Relaxed structures: Pnma GdScO3(100) on P21/c La2Si2O7(011)

2 cells of GdScO3(100) on 1 of La2Si2O7(011), with [001] along [100]; the film is strained by +0.0% and −0.7% in the plane and +0.2% along its normal. The learned potential PET-MAD placed the film on the substrate, for up to three pairs of terminations. DFT then relaxed up to 6 Å on each side of the interface, with the rest of the substrate held and the rest of the film rigid, and the same atoms of each slab alone.

The interface (28 Gd, 24 La, 168 O, 28 Sc and 24 Si atoms), relaxed in r2SCAN+rVV10:
272
Lattice="5.4243 0 0 -0.0936 15.7818 0 0 0 56" pbc="T T F"
La 4.159 8.813 7.503
La 4.361 2.788 7.708
O 2.598 10.458 7.72
O 1.254 2.454 7.936
O -0.059 10.707 8.079
O 0.51 7.665 8.162
O 4.003 0.796 8.321
La 3.93 12.674 8.712
Si 1.398 10.665 8.813
O 2.923 4.249 8.907
O 0.158 4.462 8.979
O 3.037 7.548 9.027
Si 1.486 3.535 9.111
O 5.3 14.545 9.387
Si 1.482 7.847 9.453
O 1.75 12.05 9.544
Si 4.056 15.571 9.569
O 2.789 14.564 9.702
O 1.398 9.43 9.883
La 4.201 5.778 10.354
O 1.453 2.929 10.654
O 0.997 6.945 10.686
O 4.534 12.316 10.799
O 4.272 0.711 10.917
La 1.281 13.653 11.293
O 3.96 10.018 11.873
Si 1.524 3.777 12.041
O 2.748 4.847 12.039
O 3.736 7.356 12.126
Si 4.138 11.605 12.186
O 0.158 4.639 12.32
Si 4.211 0.273 12.467
O -0.082 15.005 12.817
Si 3.972 8.756 12.863
O 2.79 12.223 12.852
O 2.753 15.262 12.894
La 1.401 6.818 13.018
O -0.044 11.924 13.182
O 1.871 2.879 13.332
O 4.497 1.539 13.423
O 5.337 8.669 13.758
O 2.748 8.839 13.966
La 4.075 3.812 14.157
La 1.358 0.878 14.316
La 4.066 13.662 14.59
La 1.349 10.728 14.749
O 2.677 5.701 14.941
O 0.087 5.87 15.148
O 0.927 13.001 15.483
O 3.553 11.661 15.575
O 0.044 2.616 15.724
La 4.023 7.722 15.889
Si 1.452 5.784 16.044
O 2.578 15.059 16.012
O 2.634 2.317 16.055
O -0.011 15.317 16.089
Si 1.214 14.267 16.438
O 5.299 9.881 16.546
Si 1.278 2.92 16.736
O 1.738 7.153 16.844
Si 3.943 10.743 16.839
O 2.71 9.691 16.949
O 1.448 4.509 17.045
La 4.108 0.986 17.529
O 1.217 13.835 18.001
O 0.888 2.108 18.072
O 4.537 7.585 18.115
O 4.113 11.64 18.186
La 1.317 8.707 18.657
O 3.976 5.184 19.141
O 2.715 0.002 19.237
O 3.686 2.54 19.343
Si 1.388 14.732 19.347
Si 4.147 6.773 19.45
O 0.031 15.594 19.641
Si 4.117 11.208 19.749
Si 3.973 3.909 20.143
O 2.79 7.377 20.132
O 5.342 10.158 20.097
O 2.753 10.415 20.174
La 1.401 1.971 20.298
O 5.38 7.077 20.462
O 1.778 13.814 20.612
O 4.404 12.474 20.703
O 5.337 3.823 21.038
O 2.748 3.993 21.246
La 3.982 14.747 21.437
La 1.264 11.813 21.596
La 4.066 8.816 21.87
La 1.349 5.881 22.029
O 2.677 0.854 22.221
O 0.087 1.024 22.428
O 0.927 8.154 22.763
O 3.553 6.814 22.855
O -0.049 13.551 23.004
La 4.023 2.875 23.169
O 2.546 13.394 23.199
Si 1.444 0.968 23.318
O 2.578 10.213 23.292
O 0.033 10.421 23.412
Si 1.264 9.381 23.74
O 5.202 5.032 23.84
O 1.657 2.392 24.019
Si 1.2 13.878 23.996
O 2.591 4.867 24.128
Si 3.844 5.888 24.162
O 1.299 15.476 24.364
La 3.985 11.988 24.543
O 1.636 8.811 25.227
O 0.961 12.859 25.216
O 4.515 2.569 25.543
O 4.002 6.564 25.658
La 1.034 4.07 25.844
O 4.105 9.94 25.971
O 4.074 15.124 26.12
Si 2.69 9.374 26.442
O 3.639 12.563 26.778
O 2.157 2.199 26.874
Si 3.656 2.805 26.941
O 3.386 4.443 26.946
O 1.527 6.106 27.006
Si 3.162 6.183 27.132
La 0.542 0.457 27.242
O 1.616 10.26 27.239
Si 3.468 14.138 27.228
La 0.147 8.136 27.335
O 2.959 8.076 27.384
La 0.659 12.313 27.503
O 1.925 14.359 27.671
O 4.614 2.255 28.108
O 4.195 6.31 28.4
O 4.49 14.248 28.509
O 0.616 8.441 29.564
O 0.778 0.497 29.659
O 0.701 4.148 29.733
O 0.675 11.925 29.752
O 3.217 10.198 30.229
Gd 5.306 6.186 30.33
O 3.043 2.313 30.407
Gd 5.225 2.334 30.517
Sc 2.479 8.303 30.548
Gd 5.336 14.155 30.533
Sc 2.447 4.222 30.637
Sc 2.522 0.399 30.683
Sc 2.493 12.042 30.724
O 2.067 6.301 30.783
O 2.091 14.091 30.864
Gd 5.287 10.146 30.969
O 4.192 4.82 31.725
O 4.178 7.787 31.685
O 4.153 15.615 31.739
O 4.173 12.601 31.767
O 1.499 8.736 32.273
O 1.671 0.697 32.444
O 1.655 3.93 32.449
O 1.513 11.628 32.387
O 4.674 2.313 33.043
Gd 2.696 6.214 33.05
Gd 2.658 14.173 33.122
O 4.583 10.176 33.17
Sc 5.321 0.398 33.432
Sc 5.295 4.245 33.412
Sc 5.252 8.204 33.439
Sc 5.236 12.138 33.49
O 0.517 6.266 33.697
O 0.463 14.126 33.666
Gd 2.524 2.327 33.812
Gd 2.437 10.147 33.847
O 3.661 4.785 34.601
O 3.601 7.712 34.579
O 3.601 12.689 34.62
O 3.61 15.606 34.618
O 0.956 0.883 35.183
O 0.94 3.707 35.178
O 0.909 8.774 35.183
O 0.893 11.598 35.178
O 3.299 2.301 36.023
Gd 5.168 6.249 35.953
O 3.252 10.191 36.023
Gd 5.121 14.14 35.953
Sc 2.613 0.325 36.323
Sc 2.589 4.272 36.323
Sc 2.566 8.216 36.323
Sc 2.542 12.163 36.323
O 1.879 6.242 36.623
O 1.832 14.133 36.623
Gd 0.01 2.294 36.693
Gd -0.037 10.185 36.693
O 4.239 4.837 37.468
O 4.222 7.659 37.464
O 4.192 12.728 37.468
O 4.175 15.55 37.464
O 1.549 0.89 38.056
O 1.535 3.716 38.059
O 1.502 8.781 38.056
O 1.488 11.607 38.059
Gd 2.698 6.239 38.83
Gd 2.651 14.13 38.83
O 4.614 2.297 38.899
O 4.567 10.188 38.899
Sc 5.324 0.327 39.2
Sc 5.301 4.272 39.199
Sc 5.277 8.217 39.2
Sc 5.254 12.162 39.199
O 0.563 6.246 39.5
O 0.517 14.137 39.5
Gd 2.479 2.304 39.57
Gd 2.432 10.195 39.57
O 3.645 4.83 40.341
O 3.628 7.652 40.344
O 3.598 12.72 40.341
O 3.582 15.542 40.344
O 0.956 0.883 40.936
O 0.94 3.707 40.932
O 0.909 8.774 40.936
O 0.893 11.598 40.932
Gd 5.168 6.249 41.706
Gd 5.121 14.14 41.706
O 3.299 2.301 41.776
O 3.252 10.191 41.776
Sc 2.613 0.325 42.077
Sc 2.589 4.272 42.077
Sc 2.566 8.216 42.077
Sc 2.542 12.163 42.077
Gd 0.01 2.294 42.446
O 1.879 6.242 42.377
Gd -0.037 10.185 42.446
O 1.832 14.133 42.377
O 4.239 4.837 43.221
O 4.222 7.659 43.218
O 4.192 12.728 43.221
O 4.175 15.55 43.218
O 1.535 0.873 43.772
O 1.517 3.732 43.774
O 1.488 8.764 43.772
O 1.471 11.622 43.774
Gd 2.687 6.238 44.542
Gd 2.64 14.129 44.542
O 4.622 2.296 44.69
O 4.575 10.187 44.69
Sc 5.348 0.302 44.944
Sc 5.322 4.295 44.942
Sc 5.301 8.193 44.944
Sc 5.275 12.186 44.942
Gd 2.439 2.305 45.3
O 0.579 6.245 45.306
Gd 2.393 10.196 45.3
O 0.532 14.136 45.306
O 3.589 4.77 45.975
O 3.578 7.702 45.982
O 3.543 12.661 45.975
O 3.531 15.593 45.982
O 1.026 0.87 46.621
O 1.012 3.724 46.616
O 0.979 8.76 46.621
O 0.965 11.614 46.616
O 3.099 2.298 47.562
Gd 5.338 6.252 47.571
O 3.052 10.188 47.562
Gd 5.291 14.143 47.571
Sc 2.774 0.211 47.722
Sc 2.749 4.385 47.725
Sc 2.727 8.102 47.722
Sc 2.702 12.276 47.725
Gd 5.215 2.302 47.899
Gd 5.169 10.193 47.899
O 1.993 6.241 48.137
O 1.946 14.132 48.137
O 4.592 0.196 48.579
O 4.567 4.413 48.575
O 4.545 8.087 48.579
O 4.52 12.304 48.575

The strained slab of Pnma GdScO3(100) alone (28 Gd, 84 O and 28 Sc atoms), relaxed in r2SCAN+rVV10:
140
Lattice="5.4243 0 0 -0.0936 15.7818 0 0 0 32" pbc="T T F"
O 0.535 0.377 6.565
O 0.512 4.04 6.566
O 0.489 8.268 6.565
O 0.465 11.931 6.566
O 3.057 2.215 7.037
O 3.011 10.106 7.037
Gd 5.263 6.154 7.226
Gd 5.216 14.044 7.227
Sc 2.337 0.356 7.434
Sc 2.316 4.069 7.431
Sc 2.29 8.246 7.434
Sc 2.269 11.96 7.431
Gd 5.165 2.205 7.623
O 1.996 6.157 7.551
Gd 5.118 10.097 7.623
O 1.949 14.048 7.552
O 4.043 4.701 8.55
O 4.027 7.617 8.546
O 3.996 12.592 8.55
O 3.98 15.507 8.546
O 1.46 0.729 9.178
O 1.444 3.707 9.181
O 1.414 8.619 9.178
O 1.397 11.597 9.181
O 4.498 2.21 9.903
Gd 2.599 6.152 9.865
O 4.452 10.101 9.903
Gd 2.553 14.043 9.865
Sc 5.17 0.261 10.24
Sc 5.148 4.164 10.241
Sc 5.123 8.151 10.24
Sc 5.102 12.055 10.241
O 0.393 6.16 10.456
O 0.346 14.051 10.455
Gd 2.359 2.218 10.644
Gd 2.313 10.108 10.644
O 3.517 4.701 11.406
O 3.499 7.607 11.409
O 3.47 12.592 11.406
O 3.453 15.497 11.409
O 0.82 0.796 11.984
O 0.805 3.62 11.98
O 0.774 8.687 11.984
O 0.758 11.511 11.98
O 3.164 2.214 12.824
Gd 5.033 6.163 12.755
O 3.117 10.105 12.824
Gd 4.986 14.053 12.755
Sc 2.478 0.239 13.124
Sc 2.454 4.186 13.124
Sc 2.431 8.13 13.124
Sc 2.407 12.077 13.124
O 1.744 6.156 13.425
O 1.697 14.047 13.425
Gd 5.299 2.207 13.494
Gd 5.252 10.098 13.494
O 4.104 4.75 14.269
O 4.087 7.573 14.266
O 4.057 12.641 14.269
O 4.04 15.464 14.266
O 1.414 0.803 14.857
O 1.4 3.629 14.86
O 1.367 8.694 14.857
O 1.353 11.52 14.86
Gd 2.563 6.153 15.632
Gd 2.516 14.044 15.632
O 4.479 2.211 15.701
O 4.432 10.101 15.701
Sc 5.189 0.24 16.002
Sc 5.166 4.185 16
Sc 5.142 8.131 16.002
Sc 5.119 12.076 16
O 0.428 6.16 16.302
O 0.381 14.051 16.302
Gd 2.344 2.217 16.371
Gd 2.297 10.108 16.371
O 3.509 4.743 17.143
O 3.493 7.565 17.146
O 3.463 12.634 17.143
O 3.446 15.456 17.146
O 0.82 0.796 17.737
O 0.805 3.62 17.733
O 0.774 8.687 17.737
O 0.758 11.511 17.733
Gd 5.033 6.163 18.508
Gd 4.986 14.053 18.508
O 3.164 2.214 18.577
O 3.117 10.105 18.577
Sc 2.478 0.239 18.878
Sc 2.454 4.186 18.878
Sc 2.431 8.13 18.878
Sc 2.407 12.077 18.878
Gd 5.299 2.207 19.247
O 1.744 6.156 19.178
Gd 5.252 10.098 19.247
O 1.697 14.047 19.178
O 4.104 4.75 20.022
O 4.087 7.573 20.019
O 4.057 12.641 20.022
O 4.04 15.464 20.019
O 1.4 0.786 20.574
O 1.382 3.645 20.576
O 1.353 8.677 20.574
O 1.335 11.536 20.576
Gd 2.552 6.151 21.344
Gd 2.505 14.042 21.344
O 4.487 2.209 21.492
O 4.44 10.1 21.492
Sc 5.212 0.216 21.745
Sc 5.186 4.209 21.744
Sc 5.166 8.107 21.745
Sc 5.14 12.1 21.744
Gd 2.304 2.218 22.102
O 0.444 6.158 22.108
Gd 2.258 10.109 22.102
O 0.397 14.049 22.108
O 3.454 4.683 22.776
O 3.443 7.615 22.784
O 3.408 12.574 22.776
O 3.396 15.506 22.784
O 0.891 0.783 23.423
O 0.877 3.637 23.417
O 0.844 8.674 23.423
O 0.83 11.528 23.417
O 2.964 2.211 24.363
Gd 5.202 6.165 24.373
O 2.917 10.102 24.363
Gd 5.156 14.056 24.373
Sc 2.639 0.125 24.524
Sc 2.614 4.298 24.526
Sc 2.592 8.016 24.524
Sc 2.567 12.189 24.526
Gd 5.08 2.216 24.7
Gd 5.034 10.106 24.7
O 1.858 6.154 24.938
O 1.811 14.045 24.938
O 4.457 0.11 25.381
O 4.432 4.327 25.376
O 4.41 8.001 25.381
O 4.385 12.218 25.376
